Relaxed structures from a DFT study of these cases:
- a 2-atom Au cluster on bare tetragonal W2N(001), of the β-Mo2N type
- a single Au adatom on bare tetragonal W2N(001), of the β-Mo2N type
- a 3-atom Au cluster on bare tetragonal W2N(001), of the β-Mo2N type
- a 4-atom Au cluster on bare tetragonal W2N(001), of the β-Mo2N type
- a 5-atom Au cluster on bare tetragonal W2N(001), of the β-Mo2N type
- a 6-atom Au cluster on bare tetragonal W2N(001), of the β-Mo2N type

They can include metastable forms and reference structures, such as a clean host or a free molecule. Learned potentials proposed many of the starting structures, and made any amorphous part.

A slab (AuN32W64), relaxed in PBEsol with the first 48 atoms held:
97
Lattice="12.1025 0 0 0 12.1025 0 0 0 24.8" pbc="T T F"
W 3.026 0 2
W 9.077 0 2
W 0 3.026 2
W 6.051 3.026 2
W 3.026 6.051 2
W 9.077 6.051 2
W 0 9.077 2
W 6.051 9.077 2
N 4.538 1.513 2.143
N 10.59 1.513 2.143
N 1.513 4.538 2.143
N 7.564 4.538 2.143
N 4.538 7.564 2.143
N 10.59 7.564 2.143
N 1.513 10.59 2.143
N 7.564 10.59 2.143
W 0 0 2.286
W 6.051 0 2.286
W 3.026 3.026 2.286
W 9.077 3.026 2.286
W 0 6.051 2.286
W 6.051 6.051 2.286
W 3.026 9.077 2.286
W 9.077 9.077 2.286
W 1.513 1.513 3.96
W 7.564 1.513 3.96
W 4.538 4.538 3.96
W 10.59 4.538 3.96
W 1.513 7.564 3.96
W 7.564 7.564 3.96
W 4.538 10.59 3.96
W 10.59 10.59 3.96
N 3.026 0 4.103
N 9.077 0 4.103
N 0 3.026 4.103
N 6.051 3.026 4.103
N 3.026 6.051 4.103
N 9.077 6.051 4.103
N 0 9.077 4.103
N 6.051 9.077 4.103
W 4.538 1.513 4.246
W 10.59 1.513 4.246
W 1.513 4.538 4.246
W 7.564 4.538 4.246
W 4.538 7.564 4.246
W 10.59 7.564 4.246
W 1.513 10.59 4.246
W 7.564 10.59 4.246
W 6.053 0 6.124
W 12.101 0 6.124
N 1.513 1.514 6.068
N 7.563 1.514 6.073
W 3.023 3.029 6.134
W 9.077 3.024 6.124
N 4.534 4.543 6.072
N 10.591 4.538 6.068
W 0.003 6.049 6.134
W 6.048 6.053 6.134
N 1.518 7.559 6.072
N 7.562 7.564 6.068
W 3.028 9.074 6.134
W 9.077 9.079 6.124
N 4.538 10.588 6.068
N 10.591 10.588 6.073
W 3.026 0 6.326
W 9.077 0 6.314
W 0.002 3.028 6.323
W 6.05 3.027 6.321
W 3.026 6.051 6.327
W 9.077 6.051 6.326
W 0.002 9.075 6.321
W 6.049 9.075 6.323
W 4.538 1.516 7.97
W 10.575 1.498 7.997
W 1.514 4.539 7.973
W 7.561 4.54 7.97
W 4.538 7.564 7.972
W 10.593 7.563 7.97
W 1.514 10.587 7.97
W 7.579 10.605 7.996
W 1.521 1.523 8.066
W 7.57 1.508 8.089
W 4.545 4.532 8.071
W 10.6 4.546 8.066
W 1.506 7.571 8.071
W 7.554 7.556 8.066
W 4.531 10.579 8.066
W 10.584 10.596 8.089
N 6.025 0.004 8.287
N 3.025 3.033 8.335
N 9.073 3.052 8.287
N 0.007 6.05 8.335
N 6.045 6.053 8.335
N 3.027 9.07 8.335
N 9.081 9.051 8.287
N 0.026 12.099 8.287
Au 9.077 0 9.887

A slab (AuN32W64, net moment 0.3 μB), relaxed in r2SCAN+rVV10 with the first 48 atoms held:
97
Lattice="12.1025 0 0 0 12.1025 0 0 0 24.8" pbc="T T F"
W 3.026 0 2
W 9.077 0 2
W 0 3.026 2
W 6.051 3.026 2
W 3.026 6.051 2
W 9.077 6.051 2
W 0 9.077 2
W 6.051 9.077 2
N 4.538 1.513 2.143
N 10.59 1.513 2.143
N 1.513 4.538 2.143
N 7.564 4.538 2.143
N 4.538 7.564 2.143
N 10.59 7.564 2.143
N 1.513 10.59 2.143
N 7.564 10.59 2.143
W 0 0 2.286
W 6.051 0 2.286
W 3.026 3.026 2.286
W 9.077 3.026 2.286
W 0 6.051 2.286
W 6.051 6.051 2.286
W 3.026 9.077 2.286
W 9.077 9.077 2.286
W 1.513 1.513 3.96
W 7.564 1.513 3.96
W 4.538 4.538 3.96
W 10.59 4.538 3.96
W 1.513 7.564 3.96
W 7.564 7.564 3.96
W 4.538 10.59 3.96
W 10.59 10.59 3.96
N 3.026 0 4.103
N 9.077 0 4.103
N 0 3.026 4.103
N 6.051 3.026 4.103
N 3.026 6.051 4.103
N 9.077 6.051 4.103
N 0 9.077 4.103
N 6.051 9.077 4.103
W 4.538 1.513 4.246
W 10.59 1.513 4.246
W 1.513 4.538 4.246
W 7.564 4.538 4.246
W 4.538 7.564 4.246
W 10.59 7.564 4.246
W 1.513 10.59 4.246
W 7.564 10.59 4.246
W 12.099 0.002 6.126
N 1.512 1.514 6.073
N 7.563 1.514 6.077
W 3.022 3.029 6.139
W 9.079 3.022 6.126
N 4.533 4.544 6.077
N 10.591 4.538 6.073
W 0.003 6.048 6.139
W 6.048 6.054 6.139
N 1.518 7.559 6.077
N 7.563 7.565 6.073
W 3.029 9.073 6.139
W 9.075 9.081 6.126
N 4.539 10.589 6.073
N 10.591 10.588 6.077
W 6.055 12.1 6.126
W 3.026 0 6.342
W 9.077 0 6.333
W 0 3.026 6.341
W 6.049 3.027 6.337
W 3.026 6.051 6.344
W 9.077 6.051 6.342
W 0.002 9.075 6.336
W 6.051 9.077 6.34
W 4.539 1.516 7.972
W 10.576 1.499 8.004
W 1.512 4.538 7.975
W 7.561 4.538 7.972
W 4.54 7.565 7.975
W 10.593 7.565 7.972
W 1.512 10.587 7.972
W 7.577 10.603 8.005
W 1.522 1.523 8.079
W 7.57 1.508 8.099
W 4.545 4.532 8.085
W 10.6 4.548 8.079
W 1.506 7.571 8.084
W 7.554 7.555 8.079
W 4.529 10.58 8.079
W 10.585 10.595 8.099
N 6.025 0.004 8.302
N 9.073 3.052 8.303
N 9.081 9.051 8.302
N 0.026 12.099 8.302
N 3.025 3.033 8.358
N 0.007 6.051 8.358
N 6.044 6.052 8.358
N 3.026 9.07 8.358
Au 9.077 0 9.925

A slab (AuN32W64), relaxed in RPBE with the first 48 atoms held:
97
Lattice="12.1025 0 0 0 12.1025 0 0 0 24.8" pbc="T T F"
W 3.026 0 2
W 9.077 0 2
W 0 3.026 2
W 6.051 3.026 2
W 3.026 6.051 2
W 9.077 6.051 2
W 0 9.077 2
W 6.051 9.077 2
N 4.538 1.513 2.143
N 10.59 1.513 2.143
N 1.513 4.538 2.143
N 7.564 4.538 2.143
N 4.538 7.564 2.143
N 10.59 7.564 2.143
N 1.513 10.59 2.143
N 7.564 10.59 2.143
W 0 0 2.286
W 6.051 0 2.286
W 3.026 3.026 2.286
W 9.077 3.026 2.286
W 0 6.051 2.286
W 6.051 6.051 2.286
W 3.026 9.077 2.286
W 9.077 9.077 2.286
W 1.513 1.513 3.96
W 7.564 1.513 3.96
W 4.538 4.538 3.96
W 10.59 4.538 3.96
W 1.513 7.564 3.96
W 7.564 7.564 3.96
W 4.538 10.59 3.96
W 10.59 10.59 3.96
N 3.026 0 4.103
N 9.077 0 4.103
N 0 3.026 4.103
N 6.051 3.026 4.103
N 3.026 6.051 4.103
N 9.077 6.051 4.103
N 0 9.077 4.103
N 6.051 9.077 4.103
W 4.538 1.513 4.246
W 10.59 1.513 4.246
W 1.513 4.538 4.246
W 7.564 4.538 4.246
W 4.538 7.564 4.246
W 10.59 7.564 4.246
W 1.513 10.59 4.246
W 7.564 10.59 4.246
N 1.512 1.514 6.134
N 7.563 1.514 6.136
N 4.535 4.542 6.139
N 10.591 4.538 6.133
N 1.516 7.561 6.139
N 7.563 7.565 6.133
N 4.539 10.589 6.133
N 10.591 10.589 6.136
W 12.098 0.002 6.209
W 3.025 3.027 6.215
W 9.079 3.021 6.209
W 0.002 6.05 6.215
W 6.05 6.052 6.215
W 3.027 9.075 6.215
W 9.075 9.081 6.209
W 6.056 12.101 6.209
W 3.026 0 6.413
W 9.077 0 6.406
W -0.001 3.025 6.411
W 6.051 3.026 6.41
W 3.026 6.051 6.414
W 9.077 6.051 6.413
W 0 9.077 6.41
W 6.052 9.078 6.411
W 4.535 1.516 8.087
W 10.572 1.495 8.112
W 1.511 4.536 8.088
W 7.561 4.542 8.087
W 4.541 7.566 8.087
W 10.593 7.561 8.087
W 1.516 10.587 8.087
W 7.582 10.608 8.111
W 1.526 1.525 8.174
W 7.576 1.501 8.197
W 4.543 4.534 8.18
W 10.602 4.551 8.174
W 1.508 7.569 8.18
W 7.552 7.551 8.173
W 4.526 10.578 8.174
W 10.578 10.602 8.197
N 6.023 0.002 8.434
N 9.075 3.054 8.434
N 9.079 9.049 8.434
N 0.028 12.101 8.434
N 3.025 3.035 8.494
N 0.009 6.051 8.494
N 6.042 6.052 8.494
N 3.026 9.068 8.494
Au 9.077 0 10.157

A slab (Au2N32W64), relaxed in PBEsol with the first 48 atoms held:
98
Lattice="12.1025 0 0 0 12.1025 0 0 0 24.8" pbc="T T F"
W 3.026 0 2
W 9.077 0 2
W 0 3.026 2
W 6.051 3.026 2
W 3.026 6.051 2
W 9.077 6.051 2
W 0 9.077 2
W 6.051 9.077 2
N 4.538 1.513 2.143
N 10.59 1.513 2.143
N 1.513 4.538 2.143
N 7.564 4.538 2.143
N 4.538 7.564 2.143
N 10.59 7.564 2.143
N 1.513 10.59 2.143
N 7.564 10.59 2.143
W 0 0 2.286
W 6.051 0 2.286
W 3.026 3.026 2.286
W 9.077 3.026 2.286
W 0 6.051 2.286
W 6.051 6.051 2.286
W 3.026 9.077 2.286
W 9.077 9.077 2.286
W 1.513 1.513 3.96
W 7.564 1.513 3.96
W 4.538 4.538 3.96
W 10.59 4.538 3.96
W 1.513 7.564 3.96
W 7.564 7.564 3.96
W 4.538 10.59 3.96
W 10.59 10.59 3.96
N 3.026 0 4.103
N 9.077 0 4.103
N 0 3.026 4.103
N 6.051 3.026 4.103
N 3.026 6.051 4.103
N 9.077 6.051 4.103
N 0 9.077 4.103
N 6.051 9.077 4.103
W 4.538 1.513 4.246
W 10.59 1.513 4.246
W 1.513 4.538 4.246
W 7.564 4.538 4.246
W 4.538 7.564 4.246
W 10.59 7.564 4.246
W 1.513 10.59 4.246
W 7.564 10.59 4.246
W 0.003 6.062 6.039
W 12.099 12.093 6.03
N 1.51 1.511 6.074
N 7.563 1.511 6.077
N 4.54 4.54 6.077
N 10.592 4.541 6.072
W 6.056 6.053 6.134
N 1.514 7.561 6.056
N 7.566 7.571 6.075
W 3.028 9.071 6.14
W 9.074 9.084 6.141
N 4.536 10.585 6.076
N 10.589 10.594 6.057
W 6.046 12.101 6.135
W 3.013 3.015 6.157
W 9.09 3.035 6.157
W 3.03 0.018 6.332
W 0.001 3.025 6.339
W 6.052 3.026 6.333
W 9.072 6.035 6.33
W 3.039 6.063 6.318
W -0.001 9.076 6.309
W 6.051 9.077 6.326
W 9.068 12.096 6.321
W 10.598 7.561 7.949
W 1.505 10.591 7.949
W 4.548 1.508 7.983
W 10.642 1.464 7.995
W 7.556 4.544 7.982
W 1.461 4.583 7.993
W 4.551 7.553 7.968
W 7.551 10.6 7.968
W 7.578 1.518 8.072
W 1.532 1.555 8.116
W 4.524 4.532 8.071
W 10.573 4.493 8.113
N 12.09 6.123 8.127
W 1.561 7.632 8.056
W 7.571 7.553 8.071
W 10.539 10.518 8.058
W 4.532 10.599 8.072
N 0.011 12.027 8.111
N 6.058 0.006 8.337
N 3.038 3.034 8.346
N 9.065 3.016 8.346
N 6.044 6.044 8.337
N 3.061 9.091 8.354
N 9.039 9.06 8.355
Au 11.995 1.573 10.342
Au 0.11 4.259 10.295

A slab (Au2N32W64, net moment 0.1 μB), relaxed in r2SCAN+rVV10 with the first 48 atoms held:
98
Lattice="12.1025 0 0 0 12.1025 0 0 0 24.8" pbc="T T F"
W 3.026 0 2
W 9.077 0 2
W 0 3.026 2
W 6.051 3.026 2
W 3.026 6.051 2
W 9.077 6.051 2
W 0 9.077 2
W 6.051 9.077 2
N 4.538 1.513 2.143
N 10.59 1.513 2.143
N 1.513 4.538 2.143
N 7.564 4.538 2.143
N 4.538 7.564 2.143
N 10.59 7.564 2.143
N 1.513 10.59 2.143
N 7.564 10.59 2.143
W 0 0 2.286
W 6.051 0 2.286
W 3.026 3.026 2.286
W 9.077 3.026 2.286
W 0 6.051 2.286
W 6.051 6.051 2.286
W 3.026 9.077 2.286
W 9.077 9.077 2.286
W 1.513 1.513 3.96
W 7.564 1.513 3.96
W 4.538 4.538 3.96
W 10.59 4.538 3.96
W 1.513 7.564 3.96
W 7.564 7.564 3.96
W 4.538 10.59 3.96
W 10.59 10.59 3.96
N 3.026 0 4.103
N 9.077 0 4.103
N 0 3.026 4.103
N 6.051 3.026 4.103
N 3.026 6.051 4.103
N 9.077 6.051 4.103
N 0 9.077 4.103
N 6.051 9.077 4.103
W 4.538 1.513 4.246
W 10.59 1.513 4.246
W 1.513 4.538 4.246
W 7.564 4.538 4.246
W 4.538 7.564 4.246
W 10.59 7.564 4.246
W 1.513 10.59 4.246
W 7.564 10.59 4.246
W 0.008 6.06 6.001
W 12.094 12.095 6.002
N 1.506 1.505 6.084
N 7.562 1.513 6.086
N 4.541 4.538 6.086
N 10.597 4.547 6.085
W 6.057 6.054 6.136
N 1.51 7.551 6.064
N 7.57 7.576 6.082
N 4.532 10.578 6.082
N 10.593 10.604 6.064
W 6.045 12.099 6.136
W 3.013 3.013 6.168
W 9.09 3.038 6.168
W 3.025 9.062 6.153
W 9.077 9.092 6.152
W 3.042 0.026 6.347
W 9.06 6.024 6.346
W 3.036 6.058 6.341
W 0 9.077 6.321
W 6.05 9.076 6.345
W 9.068 12.096 6.341
W 0 3.026 6.365
W 6.052 3.026 6.353
W 10.61 7.554 7.942
W 1.493 10.6 7.944
W 4.556 1.495 7.987
W 10.669 1.455 7.998
W 1.433 4.598 7.997
W 7.546 4.556 7.988
W 4.557 7.544 7.973
W 7.546 10.61 7.971
W 7.593 1.522 8.088
W 1.57 1.576 8.133
W 4.51 4.527 8.088
W 10.534 4.473 8.133
N 12.091 6.121 8.079
W 7.572 7.548 8.086
W 1.577 7.667 8.073
W 10.524 10.483 8.073
W 4.53 10.602 8.086
N 0.009 12.033 8.079
N 6.063 0.012 8.36
N 3.048 3.043 8.388
N 9.053 3.007 8.389
N 6.037 6.038 8.361
N 9.022 9.043 8.39
N 3.077 9.109 8.39
Au 0.037 4.39 10.345
Au 12.073 1.647 10.35

A slab (Au2N32W64), relaxed in RPBE with the first 48 atoms held:
98
Lattice="12.1025 0 0 0 12.1025 0 0 0 24.8" pbc="T T F"
W 3.026 0 2
W 9.077 0 2
W 0 3.026 2
W 6.051 3.026 2
W 3.026 6.051 2
W 9.077 6.051 2
W 0 9.077 2
W 6.051 9.077 2
N 4.538 1.513 2.143
N 10.59 1.513 2.143
N 1.513 4.538 2.143
N 7.564 4.538 2.143
N 4.538 7.564 2.143
N 10.59 7.564 2.143
N 1.513 10.59 2.143
N 7.564 10.59 2.143
W 0 0 2.286
W 6.051 0 2.286
W 3.026 3.026 2.286
W 9.077 3.026 2.286
W 0 6.051 2.286
W 6.051 6.051 2.286
W 3.026 9.077 2.286
W 9.077 9.077 2.286
W 1.513 1.513 3.96
W 7.564 1.513 3.96
W 4.538 4.538 3.96
W 10.59 4.538 3.96
W 1.513 7.564 3.96
W 7.564 7.564 3.96
W 4.538 10.59 3.96
W 10.59 10.59 3.96
N 3.026 0 4.103
N 9.077 0 4.103
N 0 3.026 4.103
N 6.051 3.026 4.103
N 3.026 6.051 4.103
N 9.077 6.051 4.103
N 0 9.077 4.103
N 6.051 9.077 4.103
W 4.538 1.513 4.246
W 10.59 1.513 4.246
W 1.513 4.538 4.246
W 7.564 4.538 4.246
W 4.538 7.564 4.246
W 10.59 7.564 4.246
W 1.513 10.59 4.246
W 7.564 10.59 4.246
N 1.51 1.514 6.13
N 7.564 1.516 6.148
N 4.538 4.535 6.149
N 10.592 4.538 6.13
W 0.004 6.052 6.114
N 1.515 7.558 6.117
N 7.567 7.568 6.143
N 4.536 10.585 6.143
N 10.587 10.596 6.117
W 12.099 12.101 6.118
W 6.046 0.002 6.219
W 3.004 3.018 6.246
W 9.098 3.033 6.246
W 6.057 6.05 6.22
W 3.026 9.07 6.218
W 9.076 9.083 6.217
W 3.032 0.016 6.42
W 9.071 -0.001 6.41
W -0.001 3.025 6.442
W 6.051 3.026 6.426
W 9.07 6.034 6.42
W 3.03 6.051 6.41
W 0.001 9.078 6.388
W 6.051 9.076 6.415
W 4.545 1.511 8.101
W 10.642 1.472 8.128
W 7.556 4.54 8.101
W 1.459 4.58 8.129
W 4.547 7.555 8.083
W 10.594 7.569 8.06
W 1.508 10.585 8.061
W 7.556 10.598 8.083
W 1.524 1.546 8.227
W 7.573 1.51 8.185
W 4.529 4.54 8.185
W 10.578 4.508 8.227
N 12.093 6.13 8.239
W 1.564 7.638 8.16
W 7.566 7.552 8.181
W 10.54 10.517 8.159
W 4.538 10.601 8.181
N 0.01 12.025 8.245
N 6.058 0.005 8.5
N 3.036 3.037 8.499
N 9.066 3.015 8.498
N 6.044 6.046 8.5
N 3.067 9.094 8.514
N 9.037 9.061 8.513
Au 12.082 1.65 10.55
Au 0.014 4.454 10.562

A slab (Au3N32W64), relaxed in PBEsol with the first 48 atoms held:
99
Lattice="12.1025 0 0 0 12.1025 0 0 0 24.8" pbc="T T F"
W 3.026 0 2
W 9.077 0 2
W 0 3.026 2
W 6.051 3.026 2
W 3.026 6.051 2
W 9.077 6.051 2
W 0 9.077 2
W 6.051 9.077 2
N 4.538 1.513 2.143
N 10.59 1.513 2.143
N 1.513 4.538 2.143
N 7.564 4.538 2.143
N 4.538 7.564 2.143
N 10.59 7.564 2.143
N 1.513 10.59 2.143
N 7.564 10.59 2.143
W 0 0 2.286
W 6.051 0 2.286
W 3.026 3.026 2.286
W 9.077 3.026 2.286
W 0 6.051 2.286
W 6.051 6.051 2.286
W 3.026 9.077 2.286
W 9.077 9.077 2.286
W 1.513 1.513 3.96
W 7.564 1.513 3.96
W 4.538 4.538 3.96
W 10.59 4.538 3.96
W 1.513 7.564 3.96
W 7.564 7.564 3.96
W 4.538 10.59 3.96
W 10.59 10.59 3.96
N 3.026 0 4.103
N 9.077 0 4.103
N 0 3.026 4.103
N 6.051 3.026 4.103
N 3.026 6.051 4.103
N 9.077 6.051 4.103
N 0 9.077 4.103
N 6.051 9.077 4.103
W 4.538 1.513 4.246
W 10.59 1.513 4.246
W 1.513 4.538 4.246
W 7.564 4.538 4.246
W 4.538 7.564 4.246
W 10.59 7.564 4.246
W 1.513 10.59 4.246
W 7.564 10.59 4.246
W 6.064 0.013 6.13
N 1.513 1.513 6.06
N 7.565 1.514 6.082
W 3.033 3.031 6.117
W 9.065 3.014 6.128
N 4.537 4.539 6.064
N 10.585 4.533 6.067
W 6.045 6.044 6.118
W 12.093 6.041 6.131
N 1.513 7.564 6.063
N 7.564 7.564 6.06
W 3.035 9.087 6.13
W 9.082 9.084 6.117
N 4.545 10.596 6.067
N 10.59 10.588 6.064
W 12.095 12.097 6.118
W 3.028 0.004 6.319
W 9.074 0.001 6.333
W 6.053 3.023 6.333
W 12.1 3.022 6.32
W 9.073 6.049 6.32
W 3.008 6.066 6.301
W 0.015 9.059 6.301
W 6.055 9.079 6.319
W 4.54 1.531 8.002
W 10.586 1.497 8.001
W 1.513 4.542 7.96
W 7.549 4.535 8.001
W 4.532 7.566 7.959
W 10.594 7.564 7.96
W 1.514 10.583 7.959
W 7.582 10.591 8.001
W 1.513 1.511 8.055
W 4.516 4.566 8.088
W 10.608 4.556 8.064
W 1.512 7.563 8.058
W 7.562 7.564 8.054
W 4.52 10.572 8.063
W 10.618 10.568 8.088
W 7.561 1.509 8.178
N 2.989 3.039 8.277
N 9.101 3.05 8.271
N 0.008 6.059 8.339
N 6.038 6.09 8.278
N 9.091 9.04 8.276
N 3.016 9.068 8.339
N 0.039 12.09 8.279
N 6.023 12.074 8.274
Au 5.888 3.191 9.881
Au 9.242 11.939 9.881
Au 7.539 1.487 10.928

A slab (Au3N32W64), relaxed in PBEsol with the first 48 atoms held:
99
Lattice="12.1025 0 0 0 12.1025 0 0 0 24.8" pbc="T T F"
W 3.026 0 2
W 9.077 0 2
W 0 3.026 2
W 6.051 3.026 2
W 3.026 6.051 2
W 9.077 6.051 2
W 0 9.077 2
W 6.051 9.077 2
N 4.538 1.513 2.143
N 10.59 1.513 2.143
N 1.513 4.538 2.143
N 7.564 4.538 2.143
N 4.538 7.564 2.143
N 10.59 7.564 2.143
N 1.513 10.59 2.143
N 7.564 10.59 2.143
W 0 0 2.286
W 6.051 0 2.286
W 3.026 3.026 2.286
W 9.077 3.026 2.286
W 0 6.051 2.286
W 6.051 6.051 2.286
W 3.026 9.077 2.286
W 9.077 9.077 2.286
W 1.513 1.513 3.96
W 7.564 1.513 3.96
W 4.538 4.538 3.96
W 10.59 4.538 3.96
W 1.513 7.564 3.96
W 7.564 7.564 3.96
W 4.538 10.59 3.96
W 10.59 10.59 3.96
N 3.026 0 4.103
N 9.077 0 4.103
N 0 3.026 4.103
N 6.051 3.026 4.103
N 3.026 6.051 4.103
N 9.077 6.051 4.103
N 0 9.077 4.103
N 6.051 9.077 4.103
W 4.538 1.513 4.246
W 10.59 1.513 4.246
W 1.513 4.538 4.246
W 7.564 4.538 4.246
W 4.538 7.564 4.246
W 10.59 7.564 4.246
W 1.513 10.59 4.246
W 7.564 10.59 4.246
N 1.51 1.507 6.062
N 7.561 1.511 6.073
W 3.017 3.025 6.102
W 9.072 3.03 6.137
N 4.535 4.537 6.073
N 10.588 4.538 6.073
W 0.008 6.049 6.107
W 6.056 6.047 6.143
N 1.512 7.567 6.064
N 7.563 7.564 6.074
W 3.023 9.079 6.131
W 9.075 9.086 6.104
N 4.533 10.587 6.063
N 10.592 10.591 6.063
W 0.003 12.099 6.131
W 6.053 12.094 6.106
W 9.075 0.009 6.323
W 6.056 3.032 6.313
W 12.095 3.028 6.322
W 9.073 6.049 6.313
W 3.036 6.052 6.323
W 0.032 9.109 6.309
W 6.054 9.071 6.323
W 2.994 12.071 6.308
W 4.535 1.513 7.971
W 10.59 1.51 7.972
W 1.512 4.535 7.961
W 4.535 7.563 7.975
W 10.588 7.566 7.971
W 1.512 10.587 7.976
W 7.562 10.587 7.962
W 1.494 1.508 8.058
W 7.53 1.528 8.091
W 4.556 4.513 8.091
W 7.569 4.533 8.063
W 10.586 4.579 8.091
W 1.533 7.572 8.059
W 7.599 7.557 8.091
W 4.533 10.577 8.058
W 10.599 10.612 8.058
N 2.994 3.026 8.251
N 9.114 2.995 8.281
N 0.038 6.058 8.26
N 6.026 6.084 8.293
N 3.021 9.086 8.344
N 9.082 9.114 8.255
N 0.01 12.097 8.345
N 6.05 12.07 8.258
Au 5.803 2.789 9.932
Au 9.31 6.294 9.931
Au 7.621 4.477 10.769

A slab (Au3N32W64, net moment 0.2 μB), relaxed in r2SCAN+rVV10 with the first 48 atoms held:
99
Lattice="12.1025 0 0 0 12.1025 0 0 0 24.8" pbc="T T F"
W 3.026 0 2
W 9.077 0 2
W 0 3.026 2
W 6.051 3.026 2
W 3.026 6.051 2
W 9.077 6.051 2
W 0 9.077 2
W 6.051 9.077 2
N 4.538 1.513 2.143
N 10.59 1.513 2.143
N 1.513 4.538 2.143
N 7.564 4.538 2.143
N 4.538 7.564 2.143
N 10.59 7.564 2.143
N 1.513 10.59 2.143
N 7.564 10.59 2.143
W 0 0 2.286
W 6.051 0 2.286
W 3.026 3.026 2.286
W 9.077 3.026 2.286
W 0 6.051 2.286
W 6.051 6.051 2.286
W 3.026 9.077 2.286
W 9.077 9.077 2.286
W 1.513 1.513 3.96
W 7.564 1.513 3.96
W 4.538 4.538 3.96
W 10.59 4.538 3.96
W 1.513 7.564 3.96
W 7.564 7.564 3.96
W 4.538 10.59 3.96
W 10.59 10.59 3.96
N 3.026 0 4.103
N 9.077 0 4.103
N 0 3.026 4.103
N 6.051 3.026 4.103
N 3.026 6.051 4.103
N 9.077 6.051 4.103
N 0 9.077 4.103
N 6.051 9.077 4.103
W 4.538 1.513 4.246
W 10.59 1.513 4.246
W 1.513 4.538 4.246
W 7.564 4.538 4.246
W 4.538 7.564 4.246
W 10.59 7.564 4.246
W 1.513 10.59 4.246
W 7.564 10.59 4.246
W 6.068 0.017 6.131
N 1.514 1.514 6.065
N 7.563 1.512 6.08
W 3.036 3.029 6.116
W 9.061 3.009 6.124
N 4.539 4.54 6.07
N 10.58 4.528 6.074
W 6.048 6.041 6.12
W 12.089 6.038 6.138
N 1.512 7.564 6.07
N 7.565 7.565 6.065
W 3.038 9.089 6.137
W 9.08 9.087 6.116
N 4.547 10.599 6.074
N 10.591 10.59 6.07
W 12.092 12.099 6.12
W 3.033 0.008 6.338
W 12.093 3.015 6.338
W 9.066 6.041 6.338
W 3.007 6.068 6.315
W 0.017 9.059 6.315
W 6.059 9.085 6.337
W 9.075 0.001 6.352
W 6.053 3.024 6.352
W 4.54 1.525 8.005
W 10.585 1.502 8.005
W 1.517 4.543 7.958
W 7.553 4.534 8.005
W 4.533 7.56 7.959
W 10.594 7.568 7.958
W 1.508 10.584 7.959
W 7.576 10.592 8.004
W 1.512 1.509 8.067
W 4.512 4.566 8.103
W 10.622 4.571 8.079
W 1.514 7.564 8.072
W 7.56 7.563 8.067
W 4.513 10.564 8.079
W 10.617 10.563 8.103
W 7.566 1.515 8.187
N 2.986 3.036 8.286
N 9.107 3.056 8.277
N 6.04 6.086 8.295
N 9.088 9.038 8.286
N 0.035 12.091 8.295
N 6.025 12.077 8.289
N 0.015 6.066 8.367
N 3.014 9.066 8.365
Au 5.863 3.195 9.918
Au 9.246 11.914 9.917
Au 7.629 1.578 10.94

A slab (Au3N32W64), relaxed in RPBE with the first 48 atoms held:
99
Lattice="12.1025 0 0 0 12.1025 0 0 0 24.8" pbc="T T F"
W 3.026 0 2
W 9.077 0 2
W 0 3.026 2
W 6.051 3.026 2
W 3.026 6.051 2
W 9.077 6.051 2
W 0 9.077 2
W 6.051 9.077 2
N 4.538 1.513 2.143
N 10.59 1.513 2.143
N 1.513 4.538 2.143
N 7.564 4.538 2.143
N 4.538 7.564 2.143
N 10.59 7.564 2.143
N 1.513 10.59 2.143
N 7.564 10.59 2.143
W 0 0 2.286
W 6.051 0 2.286
W 3.026 3.026 2.286
W 9.077 3.026 2.286
W 0 6.051 2.286
W 6.051 6.051 2.286
W 3.026 9.077 2.286
W 9.077 9.077 2.286
W 1.513 1.513 3.96
W 7.564 1.513 3.96
W 4.538 4.538 3.96
W 10.59 4.538 3.96
W 1.513 7.564 3.96
W 7.564 7.564 3.96
W 4.538 10.59 3.96
W 10.59 10.59 3.96
N 3.026 0 4.103
N 9.077 0 4.103
N 0 3.026 4.103
N 6.051 3.026 4.103
N 3.026 6.051 4.103
N 9.077 6.051 4.103
N 0 9.077 4.103
N 6.051 9.077 4.103
W 4.538 1.513 4.246
W 10.59 1.513 4.246
W 1.513 4.538 4.246
W 7.564 4.538 4.246
W 4.538 7.564 4.246
W 10.59 7.564 4.246
W 1.513 10.59 4.246
W 7.564 10.59 4.246
N 1.513 1.513 6.122
N 4.54 4.536 6.125
N 10.582 4.531 6.132
N 1.513 7.564 6.126
N 7.564 7.564 6.121
N 4.546 10.598 6.132
N 10.587 10.592 6.125
W 6.066 0.015 6.223
N 7.564 1.513 6.156
W 3.036 3.031 6.199
W 9.063 3.011 6.222
W 6.045 6.041 6.198
W 12.093 6.041 6.208
W 3.035 9.087 6.208
W 9.083 9.087 6.198
W 12.092 12.096 6.198
W 3.03 0.005 6.404
W 9.072 0.004 6.433
W 6.055 3.021 6.433
W 12.099 3.022 6.404
W 9.073 6.048 6.404
W 3.012 6.064 6.384
W 0.013 9.063 6.384
W 6.056 9.081 6.403
W 4.543 1.535 8.114
W 10.586 1.491 8.113
W 1.51 4.544 8.071
W 7.542 4.534 8.114
W 4.533 7.567 8.07
W 10.595 7.561 8.071
W 1.515 10.584 8.07
W 7.585 10.594 8.114
W 1.514 1.513 8.156
W 4.522 4.555 8.202
W 10.614 4.563 8.169
W 1.513 7.564 8.162
W 7.564 7.565 8.156
W 4.513 10.565 8.169
W 10.606 10.574 8.202
W 7.563 1.513 8.299
N 2.984 3.039 8.421
N 9.107 3.056 8.426
N 6.038 6.094 8.419
N 9.09 9.036 8.421
N 0.042 12.09 8.42
N 6.021 12.072 8.426
N 0.011 6.063 8.495
N 3.014 9.065 8.495
Au 5.848 3.233 10.131
Au 9.283 11.899 10.131
Au 7.554 1.504 11.207
